Relaxed structures from a DFT study of a Si dangling bond (backed by three O) near the interface of SiO2 on Si(001) (model 2)

They can include metastable forms and reference structures, such as a clean host or a free molecule. Learned potentials proposed many of the starting structures, and made any amorphous part.

A reaction's end (FH7O84Si167), relaxed in r2SCAN:
259
Lattice="12.1738 0 0 0 12.1738 0 0.0833 -0.0539 29.9199" pbc="T T T"
H 12.122 8.184 0.054
Si 9.065 6.95 0.204
Si 7.025 10.748 0.54
Si 4.106 5.249 0.663
O 7.849 7.935 0.659
Si 0.934 0.412 0.814
O 8.603 5.576 0.927
H 3.53 1.232 1.114
Si 10.061 3.011 1.098
O 3.866 6.801 1.053
Si 11.161 7.757 1.086
O 2.044 11.425 1.138
Si 4.915 1.762 1.213
Si 0.023 4.098 1.219
Si 10.908 11.646 1.254
Si 7.316 8.843 1.938
O 2.986 9.102 1.88
Si 6.147 0.055 2.21
Si 8.733 4.594 2.232
Si 1.133 2.336 2.296
Si 4.737 3.76 2.365
Si 3.54 7.652 2.409
Si 2.512 10.566 2.449
Si 9.921 1.15 2.483
Si 12.053 6.071 2.459
Si 10.992 9.657 2.46
Si 6.737 4.274 3.531
Si 5.587 8.001 3.503
Si 7.928 0.662 3.634
Si 9.031 9.189 3.617
Si 4.352 11.498 3.611
Si 2.958 3.006 3.676
Si 1.795 6.678 3.699
Si 10.273 5.461 3.818
Si 0.635 10.224 3.823
Si 11.648 1.813 3.874
Si 6.127 6.127 4.893
Si 3.677 1.165 4.972
Si 7.307 2.479 4.987
Si 2.391 4.84 5.046
Si 9.638 7.352 5.042
Si 4.937 9.715 5.012
Si 8.49 10.994 5.014
Si 0.049 12.107 5.126
Si 10.971 3.657 5.155
Si 1.221 8.431 5.163
Si 5.486 1.831 6.347
Si 4.29 5.481 6.305
Si 1.894 0.564 6.415
Si 9.111 3.035 6.422
Si 7.855 6.704 6.4
Si 11.501 7.889 6.429
Si 3.102 9.095 6.399
Si 6.703 10.36 6.401
Si 10.334 11.54 6.399
Si 0.617 4.272 6.482
Si 6.095 0.013 7.735
Si 4.881 3.66 7.713
Si 3.679 7.272 7.742
Si 9.738 1.194 7.757
Si 1.25 2.4 7.767
Si 8.499 4.874 7.761
Si 12.142 6.09 7.814
Si 7.278 8.531 7.764
Si 10.937 9.729 7.777
Si 2.483 10.92 7.771
Si 7.92 0.585 9.107
Si 11.584 1.779 9.114
Si 3.067 3.038 9.112
Si 6.687 4.25 9.122
Si 1.832 6.715 9.117
Si 5.464 7.918 9.129
Si 9.107 9.12 9.121
Si 0.621 10.333 9.11
Si 4.293 11.572 9.118
Si 10.318 5.462 9.15
Si 3.668 1.204 10.489
Si 7.289 2.39 10.462
Si 10.943 3.6 10.459
Si 2.441 4.875 10.453
Si 6.098 6.1 10.472
Si 9.725 7.317 10.487
Si 1.225 8.536 10.502
Si 4.87 9.758 10.488
Si 8.526 10.946 10.487
Si 12.195 12.134 10.506
Si 9.117 2.961 11.81
Si 0.6 4.251 11.783
Si 4.273 5.483 11.812
Si 7.909 6.731 11.849
Si 11.544 7.94 11.849
Si 6.697 10.369 11.84
Si 1.859 0.566 11.87
Si 5.485 1.792 11.864
Si 3.043 9.187 11.862
Si 10.363 11.503 11.866
Si 1.248 2.442 13.132
Si 8.499 4.825 13.089
Si 12.122 6.071 13.124
Si 3.687 7.336 13.136
Si 9.712 1.135 13.206
Si 4.903 3.658 13.171
Si 7.351 8.601 13.217
Si 10.979 9.722 13.319
Si 2.43 10.944 13.345
Si 6.035 12.127 13.261
Si 11.6 1.794 14.443
Si 1.799 6.739 14.373
Si 3.08 3.039 14.492
Si 6.74 4.266 14.525
Si 10.27 5.43 14.459
Si 5.516 7.959 14.506
Si 7.871 0.517 14.595
Si 9.136 9.165 14.703
Si 4.267 11.5 14.745
Si 0.598 10.346 14.762
Si 2.541 4.981 15.684
Si 10.97 3.601 15.765
Si 6.352 6.202 15.81
Si 7.398 2.442 15.85
Si 9.401 7.113 15.869
Si 12.151 0.145 16.012
Si 3.662 1.283 15.952
Si 1.156 8.348 15.969
Si 4.856 9.567 16.113
Si 8.488 10.985 16.156
O 7.866 6.653 16.433
Si 0.606 4.482 16.939
Si 4.221 6.033 17.021
Si 11.485 7.287 17.127
Si 10.103 0.28 17.245
Si 5.558 1.984 17.189
Si 9.352 2.612 17.178
Si 1.795 0.909 17.34
Si 3.206 8.22 17.288
Si 6.747 9.951 17.538
O 12.121 5.851 17.595
O 5.307 3.332 18.066
O 6.004 0.839 18.246
H 2.165 11.954 18.233
Si 1.451 2.998 18.499
O 11.338 8.081 18.531
O 9.143 3.398 18.633
Si 4.262 4.402 18.687
O 2.993 8.518 18.895
O 2.877 3.617 19.021
Si 6.007 11.596 19.009
O 9.905 10.165 19.173
O 8.835 7.846 19.422
Si 7.281 8.389 19.351
Si 10.498 11.654 19.396
O 6.256 7.12 19.501
Si 10.244 8.643 19.553
O 4.527 11.342 19.626
O 0.468 2.917 19.787
O 12.064 11.676 19.863
O 4.872 4.934 20.086
Si 8.906 3.229 20.23
O 7.056 11.702 20.251
O 7.885 1.994 20.46
Si 2.929 8.318 20.503
O 9.644 0.074 20.648
H 7.063 9.21 20.565
Si 5.376 6.359 20.653
O 2.335 0.027 20.812
H 4.293 2.057 20.761
H 5.025 2.135 20.848
O 1.433 7.892 20.943
Si 8.12 0.488 20.957
O 10.306 2.876 20.951
O 8.243 4.507 20.973
O 4.067 7.261 20.995
O 10.97 8.665 20.985
Si 3.656 11.257 20.983
Si 11.891 2.743 21.198
O 3.221 9.727 21.219
Si 0.757 12.095 21.182
Si 12.19 7.9 21.729
O 0.163 1.301 21.774
O 11.697 6.365 21.802
O 6.301 5.985 21.937
O 4.565 11.684 22.239
O 0.122 3.845 22.289
Si 7.342 4.787 22.31
O 0.657 10.962 22.3
F 7.915 0.394 22.517
O 6.613 3.401 22.757
Si 12.005 5.28 22.946
O 0.114 8.617 23.188
O 8.251 5.239 23.578
Si 12.22 10.196 23.569
O 4.972 1.564 23.744
O 1.148 5.788 23.709
Si 4.607 -0.001 23.774
O 10.71 10.743 23.785
O 10.816 5.29 24.022
Si 6.114 2.633 24.1
O 3.143 11.912 24.42
Si 9.421 4.783 24.61
O 5.708 11.397 24.649
O 9.534 3.168 24.703
O 8.208 10.616 24.783
O 7.307 1.867 24.891
O 0.964 10.486 24.878
O 3.226 5.233 25.016
O 5.605 6.352 24.956
O 6.311 8.876 24.954
Si 9.722 11.094 25.02
O 5.463 3.745 25.064
O 9.655 0.534 25.23
Si 1.642 5.408 25.186
Si 8.831 1.914 25.443
Si 6.728 10.384 25.356
Si 4.733 5.099 25.495
Si 2.388 10.976 25.492
O 0.966 3.98 25.602
Si 6.043 7.598 25.885
O 3.313 9.706 25.882
O 9.199 5.447 26.072
O 1.264 6.624 26.192
O 10.317 10.186 26.219
O 2.913 2.463 26.538
O 7.378 7.242 26.724
O 0.452 1.556 26.814
Si 1.377 2.912 26.759
O 4.853 7.902 26.937
O 2.151 11.755 26.886
O 8.811 2.247 27.023
O 6.675 10.524 26.989
O 4.725 5.156 27.113
H 3.623 2.64 27.165
Si 8.275 6.018 27.272
Si 3.728 8.995 27.287
O 12.014 8.505 27.498
Si 1.086 7.432 27.587
Si 11.127 9.879 27.57
Si 0.902 0.233 27.67
O 7.301 4.806 27.757
O 2.422 8.294 27.929
O 12.006 11.212 27.859
O 5.425 2.912 28.072
O 1.146 3.693 28.14
Si 5.766 4.505 28.146
O 5.507 0.29 28.263
O 4.413 10.053 28.32
Si 5.831 10.862 28.359
O 9.281 0.154 28.493
Si 8.885 1.726 28.533
O 9.151 6.585 28.518
O 0.915 6.278 28.73
O 9.999 9.787 28.757
Si 5.866 1.673 29.034
O 1.274 0.75 29.165
O 7.459 1.828 29.282
Si 1.308 4.787 29.295
O 9.883 2.646 29.409
O 5.489 5.122 29.606
Si 9.389 11.095 29.58
O 2.878 4.723 29.751

A reaction's end (FH5O84Si167), relaxed in r2SCAN:
257
Lattice="12.1738 0 0 0 12.1738 0 0.0833 -0.0539 29.9199" pbc="T T T"
H 12.124 8.181 0.058
Si 9.067 6.948 0.207
Si 7.025 10.747 0.541
Si 4.108 5.249 0.668
O 7.851 7.933 0.662
Si 0.936 0.41 0.817
O 8.604 5.575 0.931
H 3.53 1.233 1.119
Si 10.063 3.009 1.102
O 3.867 6.801 1.058
Si 11.163 7.756 1.091
O 2.045 11.423 1.143
Si 4.916 1.762 1.218
Si 0.025 4.097 1.222
Si 10.909 11.645 1.258
Si 7.316 8.842 1.94
O 2.987 9.1 1.886
Si 6.148 0.054 2.213
Si 8.734 4.593 2.236
Si 1.135 2.335 2.299
Si 4.738 3.759 2.37
Si 3.541 7.65 2.414
Si 9.922 1.148 2.488
Si 12.055 6.069 2.464
Si 10.993 9.656 2.464
Si 2.513 10.565 2.455
Si 6.738 4.273 3.536
Si 5.588 8 3.507
Si 7.929 0.66 3.638
Si 9.032 9.188 3.62
Si 4.354 11.497 3.615
Si 2.959 3.004 3.681
Si 1.796 6.676 3.704
Si 10.274 5.459 3.823
Si 0.636 10.222 3.828
Si 11.65 1.811 3.878
Si 6.129 6.125 4.898
Si 3.678 1.163 4.977
Si 7.308 2.477 4.992
Si 9.639 7.35 5.046
Si 4.939 9.713 5.016
Si 8.491 10.991 5.019
Si 2.392 4.837 5.051
Si 0.05 12.104 5.131
Si 10.972 3.655 5.159
Si 1.222 8.429 5.168
Si 4.291 5.478 6.309
Si 1.896 0.561 6.42
Si 5.488 1.828 6.352
Si 9.112 3.032 6.427
Si 7.856 6.702 6.405
Si 11.501 7.886 6.434
Si 3.103 9.092 6.404
Si 6.704 10.357 6.406
Si 10.335 11.537 6.404
Si 0.618 4.269 6.487
Si 6.096 0.009 7.74
Si 4.882 3.657 7.718
Si 3.68 7.27 7.747
Si 9.739 1.191 7.763
Si 1.251 2.396 7.772
Si 8.5 4.871 7.766
Si 12.142 6.087 7.819
Si 7.279 8.528 7.77
Si 10.938 9.726 7.782
Si 2.484 10.918 7.776
Si 7.921 0.581 9.113
Si 11.585 1.775 9.119
Si 3.068 3.035 9.117
Si 6.688 4.247 9.127
Si 1.833 6.712 9.122
Si 5.465 7.914 9.134
Si 9.109 9.117 9.126
Si 0.622 10.33 9.115
Si 4.294 11.569 9.123
Si 10.319 5.458 9.156
Si 3.669 1.201 10.494
Si 7.289 2.387 10.468
Si 10.944 3.596 10.465
Si 2.442 4.871 10.458
Si 6.099 6.096 10.478
Si 9.726 7.314 10.492
Si 1.226 8.533 10.507
Si 4.871 9.754 10.494
Si 8.527 10.942 10.493
Si 12.195 12.13 10.512
Si 9.118 2.957 11.816
Si 0.601 4.247 11.789
Si 4.273 5.479 11.818
Si 6.697 10.364 11.846
Si 1.86 0.561 11.876
Si 5.485 1.788 11.869
Si 7.91 6.727 11.854
Si 11.545 7.936 11.855
Si 3.044 9.183 11.868
Si 10.364 11.499 11.872
Si 1.249 2.437 13.138
Si 8.5 4.821 13.095
Si 12.123 6.067 13.131
Si 3.686 7.331 13.142
Si 9.711 1.131 13.212
Si 4.903 3.654 13.176
Si 7.351 8.596 13.224
Si 10.979 9.717 13.325
Si 6.034 12.123 13.266
Si 2.43 10.94 13.351
Si 11.6 1.79 14.449
Si 1.8 6.734 14.381
Si 3.081 3.034 14.499
Si 6.74 4.263 14.53
Si 10.271 5.425 14.465
Si 5.516 7.953 14.513
Si 7.87 0.513 14.601
Si 9.136 9.16 14.709
Si 0.598 10.34 14.768
Si 4.267 11.496 14.752
Si 2.542 4.976 15.691
Si 10.973 3.596 15.772
Si 6.351 6.196 15.819
Si 7.398 2.44 15.855
Si 9.402 7.107 15.876
Si 12.149 0.14 16.017
Si 3.664 1.278 15.96
Si 1.156 8.342 15.977
Si 4.856 9.561 16.118
Si 8.487 10.98 16.161
O 7.867 6.647 16.439
Si 0.611 4.475 16.949
Si 4.221 6.024 17.034
Si 11.485 7.279 17.136
Si 10.1 0.276 17.249
Si 5.561 1.981 17.196
Si 9.353 2.608 17.183
Si 1.794 0.9 17.345
Si 3.207 8.215 17.296
Si 6.746 9.943 17.544
O 12.124 5.844 17.602
O 5.31 3.321 18.086
O 6.018 0.835 18.247
H 2.162 11.942 18.233
Si 1.453 2.987 18.509
O 11.334 8.07 18.541
O 9.143 3.395 18.636
Si 4.26 4.39 18.701
O 2.996 8.521 18.901
O 2.882 3.594 19.037
Si 6.009 11.592 19.011
O 9.902 10.157 19.174
O 8.831 7.84 19.433
Si 7.276 8.38 19.357
Si 10.492 11.647 19.399
O 6.252 7.109 19.504
Si 10.24 8.637 19.56
O 4.522 11.36 19.621
O 0.462 2.907 19.791
O 12.057 11.67 19.866
O 4.867 4.923 20.102
Si 8.903 3.224 20.233
O 7.053 11.694 20.257
O 7.883 1.989 20.46
Si 2.934 8.322 20.511
H 7.052 9.199 20.572
O 9.639 0.067 20.652
Si 5.372 6.352 20.66
O 2.326 0.025 20.807
Si 8.115 0.484 20.96
O 10.302 2.873 20.957
O 8.241 4.504 20.975
O 4.066 7.258 21
O 1.435 7.905 20.952
O 10.968 8.664 20.992
Si 3.653 11.267 20.978
Si 11.887 2.737 21.203
O 3.239 9.731 21.223
Si 0.751 12.091 21.184
Si 12.19 7.901 21.734
O 0.156 1.295 21.78
O 11.705 6.364 21.802
O 6.301 5.984 21.943
O 4.561 11.719 22.225
O 0.121 3.841 22.29
Si 7.342 4.785 22.313
O 0.658 10.956 22.302
F 7.912 0.393 22.521
O 6.613 3.401 22.762
Si 12.007 5.277 22.947
O 0.11 8.615 23.196
O 8.253 5.238 23.579
Si 12.22 10.194 23.573
O 1.151 5.783 23.711
Si 4.605 0.008 23.769
O 4.967 1.574 23.752
O 10.712 10.746 23.79
O 10.818 5.289 24.022
Si 6.114 2.636 24.106
O 3.144 11.908 24.416
Si 9.423 4.784 24.611
O 5.709 11.398 24.633
O 9.534 3.168 24.707
O 8.209 10.617 24.784
O 7.306 1.866 24.897
O 0.966 10.484 24.881
O 3.229 5.235 25.02
O 5.607 6.355 24.961
O 6.311 8.879 24.954
Si 9.722 11.095 25.024
O 5.468 3.749 25.072
O 9.655 0.535 25.236
Si 1.644 5.407 25.189
Si 8.831 1.915 25.447
Si 6.726 10.388 25.352
Si 4.736 5.103 25.501
Si 2.391 10.975 25.492
O 0.971 3.978 25.606
Si 6.047 7.602 25.888
O 3.317 9.706 25.883
O 9.201 5.449 26.074
O 1.264 6.623 26.194
O 10.317 10.186 26.222
O 2.916 2.457 26.544
O 7.383 7.247 26.725
O 0.454 1.556 26.818
Si 1.381 2.91 26.763
O 4.859 7.906 26.942
O 2.153 11.755 26.885
O 8.812 2.248 27.028
O 6.668 10.533 26.985
O 4.724 5.16 27.119
H 3.629 2.646 27.163
Si 8.277 6.021 27.274
Si 3.73 8.996 27.289
O 12.015 8.504 27.501
Si 1.087 7.431 27.588
Si 11.128 9.877 27.572
Si 0.905 0.231 27.672
O 7.301 4.811 27.758
O 2.423 8.294 27.929
O 12.009 11.21 27.861
O 5.425 2.916 28.076
O 1.15 3.691 28.144
Si 5.767 4.508 28.151
O 5.504 0.293 28.267
O 4.412 10.056 28.323
Si 5.829 10.866 28.359
O 9.281 0.154 28.497
Si 8.886 1.726 28.537
O 9.153 6.585 28.521
O 0.918 6.277 28.732
O 10.001 9.787 28.76
Si 5.866 1.676 29.038
O 1.278 0.746 29.168
O 7.459 1.829 29.286
Si 1.311 4.786 29.298
O 9.884 2.645 29.413
O 5.491 5.123 29.611
Si 9.39 11.094 29.583
O 2.88 4.722 29.756

A reaction's end (FH7O84Si167), relaxed in HSE06:
259
Lattice="12.1738 0 0 0 12.1738 0 0.0833 -0.0539 29.9199" pbc="T T T"
H 12.097 8.158 0.072
Si 9.044 6.939 0.227
Si 7.036 10.743 0.561
Si 4.105 5.25 0.684
O 7.832 7.919 0.693
Si 0.933 0.403 0.84
O 8.598 5.564 0.949
Si 10.053 3.006 1.113
O 3.888 6.798 1.087
Si 11.141 7.745 1.111
H 3.521 1.224 1.172
Si 4.909 1.751 1.247
Si 0.011 4.095 1.24
O 2.045 11.426 1.17
Si 10.914 11.638 1.293
O 2.987 9.098 1.904
Si 7.311 8.839 1.963
Si 6.152 0.048 2.231
Si 1.129 2.336 2.309
Si 8.733 4.588 2.255
Si 4.742 3.757 2.382
Si 3.543 7.651 2.433
Si 9.922 1.148 2.503
Si 12.044 6.066 2.483
Si 10.991 9.645 2.486
Si 2.514 10.56 2.472
Si 5.586 8.005 3.526
Si 6.738 4.269 3.551
Si 9.029 9.186 3.637
Si 4.356 11.492 3.627
Si 7.931 0.658 3.652
Si 2.957 3.004 3.685
Si 1.792 6.675 3.713
Si 10.27 5.457 3.84
Si 0.636 10.216 3.841
Si 11.649 1.813 3.888
Si 6.13 6.125 4.906
Si 3.679 1.163 4.98
Si 7.308 2.475 5.002
Si 4.939 9.715 5.032
Si 8.492 10.992 5.03
Si 2.391 4.836 5.055
Si 9.636 7.349 5.057
Si 0.049 12.103 5.135
Si 10.973 3.654 5.169
Si 1.222 8.425 5.179
Si 4.29 5.477 6.311
Si 1.896 0.561 6.419
Si 5.486 1.827 6.355
Si 9.112 3.03 6.433
Si 7.855 6.701 6.413
Si 11.5 7.884 6.439
Si 3.103 9.091 6.41
Si 6.706 10.359 6.414
Si 10.337 11.536 6.409
Si 0.619 4.269 6.491
Si 6.096 0.011 7.742
Si 4.883 3.658 7.717
Si 3.681 7.268 7.747
Si 9.741 1.19 7.763
Si 1.253 2.396 7.77
Si 8.501 4.87 7.767
Si 12.143 6.087 7.82
Si 7.279 8.528 7.772
Si 10.939 9.726 7.783
Si 2.484 10.918 7.775
Si 7.923 0.581 9.109
Si 11.588 1.775 9.114
Si 3.07 3.035 9.113
Si 6.689 4.246 9.124
Si 1.834 6.713 9.119
Si 5.465 7.914 9.131
Si 9.11 9.116 9.124
Si 0.623 10.33 9.112
Si 4.293 11.57 9.118
Si 10.32 5.458 9.153
Si 2.445 4.872 10.45
Si 3.67 1.202 10.487
Si 7.291 2.385 10.459
Si 10.947 3.595 10.456
Si 6.102 6.097 10.471
Si 9.728 7.314 10.486
Si 1.228 8.534 10.501
Si 4.872 9.756 10.485
Si 8.529 10.943 10.485
Si 12.198 12.131 10.504
Si 9.121 2.954 11.801
Si 0.604 4.247 11.775
Si 4.276 5.481 11.807
Si 7.912 6.728 11.845
Si 11.547 7.937 11.845
Si 6.697 10.368 11.832
Si 1.862 0.562 11.865
Si 5.489 1.787 11.858
Si 3.046 9.186 11.856
Si 10.367 11.499 11.861
Si 1.25 2.439 13.122
Si 8.503 4.817 13.074
Si 12.125 6.067 13.114
Si 3.692 7.335 13.126
Si 9.713 1.13 13.197
Si 4.909 3.655 13.159
Si 7.354 8.602 13.205
Si 10.984 9.72 13.312
Si 2.433 10.942 13.337
Si 6.037 12.123 13.254
Si 11.601 1.79 14.429
Si 10.274 5.417 14.441
Si 1.804 6.739 14.357
Si 3.085 3.035 14.474
Si 6.747 4.258 14.51
Si 5.52 7.961 14.493
Si 7.877 0.51 14.583
Si 9.137 9.166 14.686
Si 4.269 11.495 14.737
Si 0.604 10.344 14.753
Si 2.549 4.981 15.658
Si 7.404 2.434 15.834
Si 10.973 3.593 15.755
Si 6.361 6.2 15.784
Si 9.404 7.107 15.836
Si 3.667 1.284 15.936
Si 12.156 0.145 15.995
Si 1.161 8.342 15.953
Si 4.864 9.565 16.102
Si 8.491 10.981 16.143
O 7.874 6.649 16.399
Si 0.616 4.482 16.912
Si 4.232 6.032 16.988
Si 11.482 7.279 17.096
Si 10.11 0.275 17.224
Si 5.563 1.985 17.173
Si 9.354 2.598 17.165
Si 1.796 0.923 17.32
Si 3.213 8.211 17.267
Si 6.751 9.957 17.53
O 12.119 5.846 17.553
O 5.32 3.34 18.036
O 5.998 0.847 18.235
H 2.166 11.976 18.22
Si 1.468 3.014 18.479
O 11.322 8.058 18.5
O 9.133 3.362 18.625
Si 4.278 4.408 18.66
O 2.995 8.487 18.876
O 2.901 3.614 18.991
Si 6.02 11.609 19.004
O 9.95 10.168 19.135
O 8.84 7.875 19.429
Si 7.287 8.405 19.352
Si 10.511 11.661 19.383
O 6.275 7.126 19.494
Si 10.26 8.648 19.537
O 4.54 11.366 19.625
O 0.496 2.954 19.772
O 12.075 11.708 19.85
O 4.882 4.942 20.058
Si 8.917 3.208 20.227
O 7.071 11.707 20.236
O 7.913 1.979 20.497
Si 2.946 8.304 20.486
H 7.038 9.237 20.546
O 9.655 0.061 20.634
Si 5.395 6.358 20.636
O 2.341 0.021 20.804
O 10.335 2.889 20.925
O 1.461 7.871 20.949
O 11.027 8.68 20.944
Si 8.132 0.464 21.006
O 8.261 4.491 20.972
O 4.09 7.261 20.983
Si 3.658 11.254 20.967
Si 11.916 2.773 21.177
O 3.232 9.722 21.184
Si 0.763 12.121 21.169
Si 12.211 7.91 21.719
O 0.198 1.338 21.754
O 11.7 6.386 21.824
O 6.312 5.971 21.919
O 4.55 11.677 22.238
O 0.131 3.87 22.276
Si 7.347 4.774 22.293
O 0.637 11.01 22.306
H 7.949 0.331 22.453
O 6.582 3.402 22.723
F 8.56 8.463 22.829
Si 11.995 5.289 22.954
O 0.138 8.645 23.168
H 8.361 9.112 23.461
O 8.235 5.176 23.59
Si 12.235 10.212 23.564
O 4.972 1.559 23.722
O 1.125 5.788 23.743
Si 4.615 -0.005 23.766
O 10.725 10.744 23.828
O 10.8 5.268 24.019
Si 6.099 2.645 24.068
O 3.178 11.905 24.454
Si 9.413 4.77 24.624
O 5.756 11.407 24.61
O 8.221 10.525 24.748
O 7.308 1.876 24.837
O 9.546 3.158 24.769
O 0.986 10.493 24.868
O 5.447 3.741 25.043
O 3.211 5.228 25.029
O 5.585 6.35 24.963
O 6.286 8.877 24.981
Si 9.723 11.072 25.046
O 9.585 0.502 25.244
Si 1.629 5.409 25.211
Si 6.721 10.38 25.365
Si 8.802 1.909 25.462
Si 4.72 5.09 25.493
Si 2.395 10.977 25.508
O 0.959 3.986 25.643
Si 6.025 7.585 25.898
O 3.312 9.708 25.913
O 9.185 5.454 26.08
O 1.265 6.627 26.217
O 10.289 10.177 26.259
O 2.898 2.452 26.564
O 7.363 7.236 26.728
Si 1.37 2.914 26.791
O 0.443 1.562 26.851
O 4.839 7.887 26.949
O 2.138 11.759 26.893
O 8.745 2.203 27.046
O 6.684 10.559 26.986
O 4.724 5.13 27.108
H 3.612 2.637 27.179
Si 8.262 6.016 27.283
Si 3.728 8.988 27.308
O 12.016 8.508 27.521
Si 1.084 7.433 27.609
Si 11.123 9.876 27.599
Si 0.897 0.231 27.69
O 7.289 4.806 27.765
O 11.999 11.212 27.861
O 2.419 8.296 27.951
O 5.422 2.902 28.1
O 1.157 3.692 28.174
Si 5.757 4.494 28.155
O 5.493 0.281 28.292
O 4.44 10.033 28.332
Si 5.843 10.862 28.375
O 9.286 0.153 28.539
O 9.122 6.583 28.538
Si 8.861 1.713 28.564
O 0.911 6.279 28.749
O 10.009 9.79 28.792
Si 5.849 1.662 29.064
O 1.267 0.727 29.188
O 7.441 1.802 29.32
Si 1.3 4.793 29.323
O 9.851 2.652 29.425
O 5.469 5.118 29.606
Si 9.398 11.093 29.619
O 2.86 4.739 29.8
